Relaxed structures from a DFT study of interstitial H in amorphous In-Ga-Zn oxide (In:Ga:Zn = 10:1:1)

They can include metastable forms and reference structures, such as a clean host or a free molecule. Learned potentials proposed many of the starting structures, and made any amorphous part.

A periodic cell (Ga6HIn60O105Zn6, charge +1), relaxed in r2SCAN:
178
Lattice="13.3122 0 0 0 13.3122 0 0 0 13.3122" pbc="T T T"
O 5.354 6.353 0.009
O 0.874 8.744 0.014
In 2.069 3.47 0.34
In 12.031 8.831 0.286
O 2.796 0.722 0.519
Zn 7.209 6.041 0.541
In 7.484 12.62 0.736
In 9.973 3.648 0.808
O 6.582 4.156 0.929
O 9.15 5.594 0.851
O 10.067 8.166 0.869
O 1.083 11.665 0.875
O 6.193 0.973 1.05
O 3.958 3.692 1.02
In 8.06 8.884 1.033
O 5.777 9.253 1.02
O 11.004 1.719 1.071
Zn 12.987 1.933 1.096
In 1.478 6.966 1.125
Zn 5.044 11.029 1.243
In 12.272 12.169 1.235
O 3.251 8.104 1.333
Ga 7.318 2.49 1.357
O 11.799 4.647 1.54
In 2.022 9.882 1.466
O 8.175 10.813 1.556
O 12.666 7.356 1.813
O 11.999 10.249 1.856
In 10.742 6.49 1.996
O 0.091 0.373 2.141
O 1.163 2.949 2.202
O 3.424 11.262 2.248
H 4.09 1.464 2.256
O 7.2 7.312 2.257
In 2.161 13.038 2.344
O 8.866 2.883 2.478
In 5.076 7.939 2.493
O 8.132 0.007 2.715
In 5.292 4.302 2.687
In 9.997 1.138 2.963
O 1.492 6.015 3.028
O 3.911 0.985 3.084
O 6.387 2.541 3.125
O 5.893 11.776 3.116
O 11.05 12.615 3.081
In 13.003 4.066 3.244
O 4.553 6.18 3.301
O 1.356 9.13 3.427
In 6.056 0.53 3.525
In 8.027 11.327 3.55
Ga 7.882 6.467 3.719
O 9.705 6.358 3.773
In 0.049 7.557 3.797
In 11.342 10.516 3.816
O 11.753 2.324 3.907
In 2.391 2.461 4.113
O 3.798 3.907 4.122
Ga 2.972 5.571 4.064
O 9.395 9.791 4.102
In 12.766 0.354 4.225
O 7.002 4.925 4.213
O 1.555 0.59 4.307
O 4.841 8.959 4.312
In 4.322 10.938 4.265
O 12.407 5.788 4.42
In 7.843 2.941 4.668
O 2.395 11.511 4.707
O 0.981 3.758 4.887
O 12.148 8.88 4.918
O 12.808 11.615 4.936
O 9.335 1.323 4.988
O 7.43 7.367 5.283
In 1.011 10.068 5.313
O 6.534 1.11 5.497
In 10.625 5.607 5.517
O 7.64 11.565 5.53
O 2.67 6.227 5.746
O 9.429 3.921 5.833
In 8.799 8.807 5.816
In 11.093 2.399 5.998
In 4.215 7.983 6.037
In 2.736 13.102 5.972
O 3.223 1.776 6.162
In 0.59 5.323 6.169
O 4.642 11.787 6.244
O 12.371 0.735 6.276
In 6.749 5.618 6.327
In 8.662 13.251 6.417
O 6.891 3.502 6.638
O 2.585 9.213 6.598
O 11.928 4.342 6.705
O 0.34 7.326 6.724
O 10.133 7.34 6.657
In 5.236 2.208 6.813
O 5.053 6.412 7.043
O 10.26 11.886 6.981
In 11.958 8.472 7.085
In 12.352 12.016 7.052
O 0.07 10.119 7.231
In 6.495 10.863 7.202
Zn 3.422 5.39 7.513
Zn 2.227 2.813 7.61
O 5.13 9.246 7.6
O 8.151 9.559 7.595
O 9.803 1.613 7.655
O 2.125 12.294 7.775
In 8.666 3.402 7.904
O 1.23 4.43 7.929
In 3.581 10.754 7.886
O 4.079 3.645 7.958
O 8 5.512 8.053
O 7.566 12.537 8.074
In 1.511 8.272 8.238
In 9.539 10.784 8.621
O 5.358 1.393 8.741
In 9.73 6.49 8.677
O 11.153 9.484 8.747
In 12.436 4.547 8.808
O 11.803 6.669 8.797
O 2.891 6.688 8.892
O 12.647 12.764 9.044
In 11.125 1.014 9.214
O 10.238 4.378 9.164
O 5.198 11.628 9.18
Ga 6.22 13.189 9.181
O 2.289 1.824 9.299
O 12.582 2.495 9.327
In 4.54 7.996 9.497
O 2.97 9.532 9.477
In 1.47 13.134 9.524
O 6.456 7.231 9.668
O 7.791 3.188 9.849
In 6.899 5.23 9.945
In 4.188 2.785 9.958
O 0.574 8.119 10.111
O 10.211 12.406 10.052
O 8.235 10.563 10.33
O 9.526 7.695 10.364
In 11.789 8.175 10.366
O 5.03 4.712 10.592
O 0.249 4.83 10.622
In 7.558 8.648 10.696
O 7.141 0.094 10.775
O 10.005 1.856 10.798
In 0.829 2.647 10.755
Ga 9.551 3.728 10.807
In 2.139 5.785 10.8
O 0.999 11.301 10.938
In 12.176 11.644 10.908
Ga 8.568 12.242 10.969
O 5.512 9.231 11.138
In 4.686 11.142 11.231
O 0.759 0.634 11.295
O 3.584 12.931 11.29
Zn 7.323 1.985 11.355
O 2.716 3.701 11.444
O 8.417 5.177 11.382
O 3.148 7.491 11.441
In 1.769 9.306 11.367
O 11.734 9.791 11.735
O 5.365 2.293 11.773
O 10.747 4.151 12.208
In 9.616 6.652 12.303
O 11.731 6.937 12.253
In 1.83 12.608 12.475
In 10.292 0.921 12.594
In 12.625 4.981 12.581
O 7.807 7.798 12.612
O 3.289 10.207 12.617
O 11.853 12.812 12.644
In 5.025 4.352 12.662
O 9.005 12.591 12.705
O 0.179 2.957 12.847
In 4.554 8.232 12.816
In 4.679 0.657 12.867
O 5.682 12.008 13.009
O 8.432 2.239 13.083
O 1.356 5.485 13.074

A periodic cell (Ga6HIn60O105Zn6, charge +1), relaxed in HSE06:
178
Lattice="13.3122 0 0 0 13.3122 0 0 0 13.3122" pbc="T T T"
O 0.856 8.762 0.026
In 12.011 8.845 0.287
In 2.043 3.554 0.362
O 2.828 0.664 0.531
Zn 7.196 6.034 0.541
In 7.487 12.606 0.735
In 9.982 3.646 0.804
O 9.153 5.591 0.823
O 6.562 4.15 0.911
O 10.057 8.171 0.879
O 1.086 11.665 0.877
O 6.214 0.966 1.03
O 3.941 3.699 0.993
In 8.047 8.869 1.047
O 5.755 9.225 1.036
O 11.004 1.714 1.064
Zn 12.987 1.945 1.091
In 1.447 6.994 1.13
In 12.284 12.186 1.239
Ga 7.327 2.493 1.336
O 3.231 8.106 1.34
Zn 5.049 11.015 1.27
In 2.015 9.886 1.475
O 11.78 4.648 1.564
O 8.121 10.792 1.579
O 12.638 7.37 1.814
O 11.959 10.275 1.838
In 10.726 6.486 1.98
O 0.107 0.377 2.137
H 4.053 1.47 2.239
O 1.136 2.977 2.199
O 7.195 7.296 2.264
O 3.412 11.252 2.27
In 2.169 13.036 2.34
O 8.873 2.872 2.452
In 5.058 7.931 2.505
O 8.134 0.003 2.698
In 5.267 4.275 2.665
In 9.987 1.145 2.969
O 1.49 6.064 3.028
O 3.903 1 3.073
O 6.399 2.553 3.089
O 5.877 11.794 3.133
O 11.061 12.64 3.077
In 12.974 4.063 3.256
O 4.546 6.156 3.256
O 1.313 9.154 3.429
In 6.042 0.55 3.497
In 8.023 11.351 3.558
Ga 7.882 6.433 3.716
O 9.707 6.334 3.761
In 0.026 7.567 3.784
In 11.35 10.522 3.807
O 11.743 2.315 3.913
Ga 2.966 5.582 4.05
In 2.365 2.458 4.129
O 3.757 3.904 4.074
O 9.403 9.844 4.145
In 12.77 0.35 4.213
O 6.997 4.91 4.24
O 1.562 0.578 4.304
O 4.812 8.956 4.313
In 4.322 10.942 4.276
O 12.414 5.795 4.436
In 7.801 2.925 4.696
O 2.412 11.509 4.752
O 0.964 3.766 4.874
O 12.129 8.873 4.912
O 12.802 11.615 4.919
O 9.305 1.32 4.998
O 7.47 7.343 5.282
In 1.016 10.081 5.315
O 6.449 1.194 5.444
In 10.625 5.586 5.51
O 7.63 11.663 5.51
O 2.665 6.219 5.736
O 9.423 3.91 5.834
In 8.844 8.761 5.803
In 11.084 2.395 5.991
In 2.747 13.104 5.991
In 4.223 8.01 6.059
O 3.204 1.774 6.174
In 0.591 5.327 6.161
O 4.65 11.777 6.25
O 12.356 0.726 6.252
In 6.776 5.615 6.341
In 8.725 13.237 6.45
O 2.585 9.21 6.621
O 6.897 3.507 6.68
O 11.922 4.326 6.696
O 10.165 7.313 6.66
In 5.221 2.224 6.825
O 0.344 7.32 6.765
O 5.066 6.415 6.99
O 10.277 11.884 7.024
In 12.354 12.029 7.042
In 11.979 8.475 7.066
O 0.052 10.148 7.199
In 6.516 10.886 7.16
Zn 3.444 5.402 7.497
O 8.178 9.603 7.521
Zn 2.219 2.815 7.636
O 5.153 9.269 7.596
O 9.829 1.612 7.664
O 2.171 12.313 7.809
In 8.681 3.399 7.911
O 1.209 4.431 7.913
In 3.604 10.757 7.905
O 4.066 3.647 7.959
O 7.539 12.557 8.049
O 8.021 5.519 8.066
In 1.536 8.251 8.248
In 9.563 10.741 8.629
O 5.354 1.397 8.74
In 9.759 6.468 8.691
O 11.151 9.431 8.726
In 12.451 4.527 8.798
O 11.812 6.631 8.837
O 2.917 6.685 8.902
O 12.654 12.767 9.045
In 11.147 1.016 9.225
O 10.254 4.353 9.156
O 5.188 11.63 9.211
Ga 6.207 13.185 9.178
O 2.298 1.833 9.331
O 12.605 2.491 9.347
In 4.541 8.008 9.522
O 2.981 9.52 9.475
In 1.464 13.139 9.535
O 6.443 7.23 9.681
O 7.826 3.187 9.858
In 4.198 2.788 9.957
In 6.933 5.238 9.951
O 0.576 8.153 10.098
O 10.225 12.376 10.052
O 8.243 10.546 10.312
O 9.517 7.696 10.351
In 11.798 8.164 10.361
O 5.091 4.668 10.586
O 0.265 4.831 10.617
In 7.55 8.643 10.702
O 7.156 0.084 10.753
O 10.042 1.838 10.806
In 0.847 2.65 10.774
Ga 9.573 3.712 10.805
In 2.142 5.786 10.796
In 12.179 11.645 10.927
O 0.993 11.306 10.952
Ga 8.575 12.228 10.951
O 5.509 9.222 11.157
O 0.786 0.638 11.308
Zn 7.311 1.976 11.343
In 4.691 11.131 11.252
O 3.593 12.906 11.318
O 2.73 3.753 11.443
O 8.462 5.188 11.354
O 3.128 7.487 11.447
In 1.763 9.311 11.369
O 11.743 9.779 11.722
O 5.346 2.268 11.771
O 10.765 4.119 12.213
O 11.711 6.935 12.249
In 9.607 6.671 12.295
In 12.615 4.987 12.548
In 1.84 12.601 12.481
In 10.277 0.912 12.604
In 5.016 4.341 12.646
O 7.819 7.817 12.613
O 3.285 10.184 12.609
O 8.987 12.589 12.693
O 11.834 12.801 12.653
O 0.202 2.977 12.844
In 4.532 8.221 12.825
In 4.686 0.638 12.872
O 5.683 11.992 13.029
O 8.438 2.247 13.063
O 1.315 5.516 13.089
O 5.354 6.345 13.27

A periodic cell (Ga6In60O105Zn6), relaxed in r2SCAN:
177
Lattice="13.3122 0 0 0 13.3122 0 0 0 13.3122" pbc="T T T"
In 2.093 3.437 0.333
In 12.048 8.828 0.264
Zn 7.24 6.028 0.539
O 2.794 0.735 0.576
In 7.52 12.624 0.739
In 10.003 3.638 0.808
O 9.179 5.584 0.83
O 6.603 4.147 0.925
O 10.082 8.156 0.851
O 1.112 11.654 0.861
O 3.952 3.798 1.012
In 8.066 8.873 1.034
O 5.805 9.212 1.013
O 6.215 0.961 1.073
O 11.042 1.71 1.077
Zn 13.036 1.903 1.126
In 1.502 6.953 1.093
Zn 5.124 11.002 1.24
In 12.328 12.167 1.24
O 3.271 8.088 1.292
Ga 7.335 2.481 1.37
In 2.051 9.872 1.428
O 11.835 4.643 1.526
O 8.217 10.806 1.536
O 12.679 7.359 1.79
O 11.999 10.246 1.831
In 10.769 6.482 1.978
O 0.153 0.341 2.175
O 1.199 2.922 2.199
O 3.474 11.212 2.187
O 7.212 7.285 2.251
In 2.243 13.023 2.441
O 8.886 2.889 2.475
In 5.064 7.891 2.481
O 8.156 0.012 2.703
In 5.304 4.308 2.677
In 10.001 1.133 2.945
O 1.501 6.021 2.986
O 6.395 2.538 3.12
O 5.945 11.747 3.076
O 11.065 12.618 3.064
In 13.077 4.078 3.234
O 4.497 6.152 3.315
O 1.361 9.134 3.395
In 5.927 0.545 3.493
In 8.038 11.342 3.532
O 3.839 0.593 3.621
Ga 7.907 6.453 3.713
O 9.73 6.339 3.752
In 0.079 7.548 3.772
In 11.346 10.499 3.79
O 11.792 2.367 3.917
In 2.505 2.38 4.102
O 3.89 3.846 4.142
Ga 2.909 5.442 4.091
O 9.401 9.78 4.077
In 12.723 0.352 4.241
O 7.022 4.918 4.213
In 4.332 10.955 4.201
O 4.844 8.96 4.278
O 12.434 5.778 4.415
O 1.421 0.681 4.459
O 2.375 11.531 4.601
In 7.835 2.911 4.67
O 1.237 3.95 4.77
O 12.158 8.861 4.889
O 12.782 11.599 4.931
O 9.361 1.317 4.973
O 7.458 7.363 5.271
In 1.024 10.093 5.277
O 6.587 1.102 5.492
In 10.645 5.593 5.498
O 7.671 11.514 5.525
O 2.705 6.231 5.747
O 9.428 3.922 5.836
In 8.808 8.821 5.805
In 2.842 13.135 5.839
In 11.065 2.397 5.99
In 4.2 7.969 5.985
O 3.246 1.808 6.227
In 0.61 5.322 6.181
O 4.66 11.743 6.198
O 12.279 0.714 6.298
In 6.762 5.621 6.318
In 8.632 13.249 6.393
O 6.893 3.508 6.638
O 10.146 7.331 6.636
O 2.586 9.223 6.555
O 11.957 4.321 6.679
O 0.351 7.32 6.718
In 5.253 2.205 6.814
O 5.082 6.442 7.04
O 10.243 11.876 6.975
In 12.339 11.998 7.04
In 11.97 8.47 7.051
O 0.082 10.115 7.207
In 6.492 10.837 7.176
Zn 3.47 5.393 7.502
Zn 2.263 2.814 7.629
O 5.12 9.239 7.582
O 8.15 9.532 7.599
O 9.767 1.602 7.656
O 2.176 12.342 7.699
In 3.575 10.768 7.849
In 8.656 3.396 7.909
O 1.222 4.402 7.93
O 4.114 3.663 7.991
O 8.007 5.509 8.053
O 7.553 12.51 8.055
In 1.526 8.277 8.212
In 9.54 10.772 8.611
O 5.393 1.398 8.748
In 9.743 6.484 8.66
O 11.156 9.466 8.715
In 12.443 4.524 8.799
O 11.814 6.647 8.785
O 2.899 6.682 8.874
O 12.665 12.746 9.025
In 11.127 0.996 9.182
O 10.247 4.363 9.15
O 5.177 11.636 9.181
Ga 6.229 13.176 9.176
O 2.313 1.816 9.314
O 12.586 2.474 9.32
O 2.965 9.525 9.433
In 4.554 8.005 9.455
In 1.492 13.121 9.476
O 6.464 7.226 9.667
O 7.802 3.184 9.866
In 4.212 2.771 9.974
In 6.917 5.231 9.951
O 10.236 12.395 10.039
O 0.584 8.121 10.086
O 9.54 7.698 10.342
In 11.805 8.17 10.342
O 8.255 10.565 10.328
O 5.055 4.703 10.598
O 0.259 4.809 10.613
In 0.84 2.629 10.748
In 7.568 8.651 10.681
O 7.169 0.089 10.758
O 10.019 1.836 10.785
Ga 9.569 3.712 10.801
In 2.153 5.77 10.786
O 1.037 11.304 10.923
In 12.215 11.653 10.905
Ga 8.597 12.245 10.963
O 5.527 9.244 11.107
In 4.709 11.164 11.242
O 0.765 0.61 11.259
In 1.79 9.302 11.338
O 3.612 12.954 11.344
Zn 7.327 1.971 11.369
O 2.729 3.688 11.434
O 8.454 5.18 11.37
O 3.165 7.479 11.418
O 11.755 9.789 11.71
O 5.376 2.284 11.804
O 10.775 4.103 12.201
O 11.746 6.924 12.23
In 9.633 6.668 12.291
In 1.841 12.636 12.487
In 10.33 0.924 12.59
In 12.641 4.958 12.578
O 7.83 7.807 12.595
O 3.316 10.179 12.585
O 11.885 12.807 12.647
In 5.046 4.364 12.661
O 9.035 12.6 12.696
O 0.201 2.923 12.849
In 4.578 8.231 12.786
In 4.677 0.67 12.947
O 1.365 5.466 13.05
O 5.72 12.01 13.009
O 8.451 2.224 13.091
O 5.398 6.364 13.302
O 0.889 8.733 13.296

A periodic cell (Ga6HIn60O105Zn6, charge -1), relaxed in r2SCAN:
178
Lattice="13.3122 0 0 0 13.3122 0 0 0 13.3122" pbc="T T T"
In 12.057 8.81 0.227
In 2.224 2.759 0.39
Zn 7.143 5.946 0.515
O 2.919 0.705 0.59
O 9.997 8.158 0.733
In 9.986 3.648 0.803
Zn 4.756 10.884 0.83
In 7.441 12.503 0.825
O 6.443 4.063 0.861
O 9.088 5.566 0.851
O 1.162 11.682 0.934
O 6.221 0.916 1.032
O 3.652 4.14 1.04
In 8.009 8.849 1.011
O 5.805 9.237 0.951
O 10.99 1.708 1.099
O 3.352 8.11 1.144
Zn 12.936 1.941 1.208
In 2.677 6.116 1.19
In 12.358 12.171 1.24
Ga 7.298 2.452 1.344
In 1.907 9.703 1.448
O 11.817 4.646 1.558
O 8.268 10.749 1.602
O 12.472 7.409 1.778
O 12.022 10.252 1.836
In 10.661 6.512 1.965
O 0.144 0.359 2.191
O 3.442 11.057 2.166
O 1.258 2.836 2.286
O 7.133 7.287 2.277
O 8.84 2.888 2.464
In 5.051 7.967 2.506
In 2.209 12.894 2.513
In 5.303 4.324 2.693
O 8.159 13.304 2.72
O 1.469 5.868 2.93
O 4.161 6.127 2.917
In 9.961 1.13 2.953
O 6.34 2.498 3.076
O 5.967 11.782 3.116
O 11.072 12.63 3.093
In 13.145 4.125 3.221
O 1.451 9.042 3.417
In 5.911 0.529 3.545
O 3.801 0.574 3.593
In 0.11 7.495 3.565
In 8.037 11.332 3.578
O 9.686 6.363 3.765
Ga 7.855 6.452 3.752
In 11.371 10.5 3.796
O 11.815 2.408 3.917
O 6.961 4.901 4.03
In 2.513 2.345 4.124
In 4.34 10.939 4.139
O 3.93 3.833 4.185
Ga 2.825 5.342 4.197
O 9.436 9.8 4.162
In 12.698 0.372 4.255
O 4.869 8.957 4.299
O 12.469 5.801 4.447
O 1.392 0.664 4.51
O 2.355 11.52 4.532
In 7.779 2.977 4.642
O 1.293 3.979 4.813
O 12.29 8.869 4.854
O 9.351 1.361 4.973
O 12.796 11.604 4.967
H 5.191 6.393 5.189
In 1.019 10.048 5.25
O 7.528 7.317 5.355
O 6.564 1.213 5.502
In 10.633 5.609 5.481
O 7.699 11.598 5.559
O 9.394 3.948 5.816
O 2.677 6.215 5.806
In 2.829 13.11 5.837
In 8.825 8.808 5.859
In 11.049 2.44 5.98
In 4.221 7.898 6.026
O 4.634 11.792 6.13
O 3.223 1.797 6.216
In 0.556 5.368 6.21
O 12.252 0.746 6.311
In 8.717 13.29 6.419
In 6.484 5.783 6.462
O 2.605 9.219 6.517
O 6.806 3.671 6.602
O 11.918 4.347 6.705
O 10.187 7.334 6.658
In 5.208 2.306 6.781
O 0.318 7.329 6.841
In 11.969 8.51 7.004
O 10.296 11.903 7.015
In 12.394 12.038 7.066
O 0.121 10.12 7.241
In 6.511 10.9 7.172
O 5.158 9.303 7.514
Zn 2.204 2.802 7.596
O 4.918 6.604 7.622
O 8.159 9.57 7.625
O 9.751 1.662 7.662
Zn 3.295 5.414 7.706
O 2.153 12.352 7.707
In 3.587 10.783 7.773
In 8.601 3.475 7.866
O 1.167 4.387 7.922
O 4.029 3.671 7.988
O 7.943 5.589 8.077
O 7.623 12.559 8.06
In 1.476 8.421 8.219
In 9.559 10.803 8.634
O 5.387 1.444 8.697
In 9.733 6.482 8.678
O 11.15 9.454 8.695
In 12.436 4.514 8.857
O 11.798 6.618 8.891
O 2.642 6.751 8.951
O 5.231 11.704 9.046
O 10.22 4.363 9.139
O 12.654 12.792 9.059
Ga 6.277 13.258 9.115
In 11.092 1.034 9.205
O 2.241 1.838 9.29
O 12.566 2.481 9.43
In 4.524 7.93 9.379
O 2.983 9.597 9.4
In 1.484 13.155 9.512
O 7.781 3.206 9.817
O 6.412 7.196 9.887
In 4.165 2.707 9.968
In 6.866 5.2 9.99
O 10.211 12.437 10.071
O 0.591 8.131 10.189
O 8.261 10.58 10.337
O 9.509 7.706 10.364
In 11.762 8.19 10.364
O 4.966 4.651 10.552
O 7.154 0.117 10.734
O 0.271 4.776 10.682
In 7.576 8.669 10.689
O 9.975 1.862 10.822
In 0.864 2.645 10.849
Ga 9.606 3.746 10.821
In 1.728 6.303 10.839
O 1.019 11.345 10.867
In 12.194 11.678 10.932
Ga 8.563 12.256 10.99
O 5.553 9.333 11.071
In 4.745 11.225 11.065
O 3.66 13.031 11.221
Zn 7.399 2.005 11.344
O 0.855 0.612 11.377
O 8.443 5.154 11.39
O 3.253 7.688 11.362
In 1.845 9.429 11.369
O 2.865 3.186 11.71
O 11.637 9.828 11.682
O 5.476 2.286 11.782
O 10.818 4.168 12.226
O 11.726 6.934 12.22
In 9.602 6.665 12.307
In 1.962 12.517 12.488
In 10.261 0.906 12.623
In 4.857 4.262 12.593
O 7.688 7.732 12.603
O 3.315 10.527 12.55
In 12.727 5.022 12.744
In 4.77 8.175 12.688
O 8.943 12.608 12.734
O 11.835 12.817 12.668
In 4.791 0.625 12.816
O 1.407 5.787 12.913
O 5.752 11.978 12.906
O 0.225 2.968 12.977
O 8.46 2.269 13.09
O 0.812 8.999 13.159
O 5.26 6.258 13.297

A periodic cell (Ga6HIn60O105Zn6, charge -1), relaxed in HSE06:
178
Lattice="13.3122 0 0 0 13.3122 0 0 0 13.3122" pbc="T T T"
In 12.05 8.817 0.232
In 2.227 2.76 0.39
Zn 7.152 5.928 0.529
O 2.917 0.716 0.571
O 9.989 8.162 0.746
In 9.994 3.639 0.801
O 9.103 5.561 0.831
Zn 4.76 10.853 0.817
In 7.455 12.508 0.806
O 6.429 4.05 0.858
O 1.176 11.688 0.917
O 6.236 0.907 1.003
O 3.631 4.163 1.014
In 8 8.835 1.024
O 5.787 9.196 0.952
O 11.001 1.697 1.099
O 3.338 8.087 1.143
Zn 12.942 1.944 1.235
In 2.643 6.111 1.191
Ga 7.304 2.441 1.334
In 12.382 12.188 1.251
In 1.913 9.702 1.443
O 11.815 4.65 1.563
O 8.182 10.731 1.62
O 12.439 7.432 1.794
O 11.992 10.281 1.822
In 10.65 6.507 1.956
O 0.188 0.347 2.222
O 3.446 11.048 2.158
O 1.235 2.852 2.284
O 7.134 7.277 2.29
O 8.847 2.877 2.443
In 5.041 7.946 2.502
In 2.225 12.885 2.484
In 5.292 4.305 2.686
O 8.197 13.296 2.669
O 1.465 5.901 2.934
O 4.165 6.114 2.906
In 9.959 1.136 2.962
O 6.34 2.485 3.044
O 11.1 12.656 3.096
In 13.131 4.138 3.227
O 5.945 11.835 3.171
O 1.409 9.072 3.404
O 3.74 0.615 3.545
In 5.845 0.561 3.564
In 0.094 7.509 3.558
In 8.027 11.376 3.576
O 9.684 6.342 3.756
Ga 7.849 6.414 3.754
In 11.374 10.509 3.786
O 11.809 2.407 3.925
O 6.956 4.866 3.993
In 2.475 2.348 4.141
O 3.893 3.826 4.14
In 4.324 10.945 4.141
Ga 2.819 5.349 4.189
O 9.438 9.853 4.19
In 12.7 0.371 4.268
O 4.829 8.959 4.271
O 12.466 5.813 4.452
O 2.347 11.557 4.512
O 1.355 0.712 4.625
In 7.741 2.971 4.66
O 1.281 4.008 4.798
O 12.28 8.873 4.846
O 9.316 1.361 4.981
O 12.787 11.599 4.968
H 5.227 6.397 5.222
In 1.029 10.075 5.241
O 7.564 7.276 5.365
O 6.474 1.304 5.469
In 10.628 5.593 5.474
O 7.706 11.703 5.535
O 9.381 3.942 5.821
O 2.69 6.219 5.799
In 8.864 8.764 5.834
In 2.814 13.122 5.86
In 11.029 2.442 5.97
In 4.231 7.926 6.024
O 4.607 11.821 6.113
O 3.237 1.804 6.226
In 0.545 5.371 6.206
O 12.179 0.722 6.302
In 6.491 5.817 6.53
O 2.605 9.228 6.513
In 8.802 13.275 6.46
O 6.802 3.71 6.643
O 11.908 4.338 6.691
O 10.218 7.313 6.659
In 5.197 2.341 6.812
O 0.317 7.319 6.87
In 11.989 8.515 6.976
In 6.543 10.936 7.114
O 10.311 11.876 7.06
In 12.39 12.032 7.065
O 0.122 10.127 7.218
O 5.198 9.36 7.437
O 8.193 9.608 7.545
Zn 2.205 2.798 7.614
O 4.9 6.66 7.635
O 9.759 1.663 7.675
Zn 3.288 5.433 7.693
O 2.182 12.344 7.729
In 3.622 10.784 7.773
In 8.605 3.481 7.878
O 1.144 4.379 7.898
O 4.014 3.689 8.009
O 7.588 12.589 8.028
O 7.961 5.603 8.114
In 1.494 8.413 8.213
In 9.588 10.74 8.647
O 5.387 1.463 8.714
In 9.764 6.465 8.696
O 11.166 9.399 8.678
In 12.447 4.489 8.851
O 11.808 6.574 8.938
O 2.626 6.736 8.971
O 10.232 4.34 9.133
O 5.218 11.711 9.071
O 12.658 12.783 9.055
Ga 6.261 13.261 9.111
In 11.107 1.029 9.21
O 2.246 1.829 9.303
O 12.582 2.467 9.432
In 4.5 7.902 9.417
O 3.006 9.562 9.373
In 1.474 13.153 9.504
O 7.817 3.213 9.838
O 6.399 7.194 9.897
In 4.165 2.716 9.979
In 6.903 5.208 10.027
O 10.23 12.406 10.063
O 0.6 8.141 10.185
O 8.267 10.563 10.315
O 9.503 7.713 10.351
In 11.776 8.172 10.365
O 5.017 4.627 10.565
O 7.172 0.107 10.711
O 0.28 4.758 10.682
In 7.564 8.664 10.695
O 10.013 1.839 10.829
Ga 9.63 3.727 10.822
In 1.697 6.31 10.843
In 0.872 2.631 10.856
O 1.022 11.338 10.867
In 12.205 11.677 10.949
Ga 8.576 12.245 10.964
O 5.547 9.322 11.09
In 4.757 11.217 11.078
Zn 7.387 1.992 11.341
O 3.67 13.008 11.251
O 0.86 0.597 11.364
O 8.497 5.167 11.379
O 3.239 7.68 11.368
In 1.841 9.427 11.374
O 2.866 3.189 11.707
O 11.659 9.814 11.669
O 5.463 2.27 11.789
O 10.84 4.121 12.235
O 11.714 6.928 12.225
In 9.601 6.694 12.306
O 3.317 10.506 12.539
In 1.968 12.515 12.474
In 10.261 0.895 12.634
In 4.861 4.255 12.595
O 7.713 7.755 12.6
In 12.722 5 12.73
In 4.755 8.154 12.691
O 8.942 12.6 12.71
O 11.832 12.802 12.682
In 4.791 0.615 12.823
O 1.373 5.807 12.913
O 5.753 11.969 12.913
O 0.245 2.956 12.978
O 8.471 2.267 13.079
O 0.804 9.017 13.167
O 5.294 6.25 13.258
